Relaxed structures from a DFT study of gaseous WSCl; name: chlorosulfidotungsten

They can include metastable forms and fragments. An ion may have rearranged or come apart. Learned potentials proposed many of the starting structures.

The neutral form of WSCl (1 Cl, 1 S and 1 W atoms, quartet), relaxed in ωB97X-D3(BJ):
3
pbc="F F F"
W -0.05 0.366 -0.248
S -0.942 1.01 1.544
Cl 0.992 -1.376 -1.296

The cation of WSCl (1 Cl, 1 S and 1 W atoms, charge +1, triplet), relaxed in ωB97X-D3(BJ):
3
pbc="F F F"
W -0.062 0.637 -0.494
S -0.784 0.661 1.417
Cl 0.846 -1.298 -0.924

The anion of WSCl (1 Cl, 1 S and 1 W atoms, charge -1, triplet), relaxed in ωB97X-D3(BJ):
3
pbc="F F F"
W -0.034 0.034 0.049
S -1.016 1.176 1.568
Cl 1.05 -1.211 -1.617
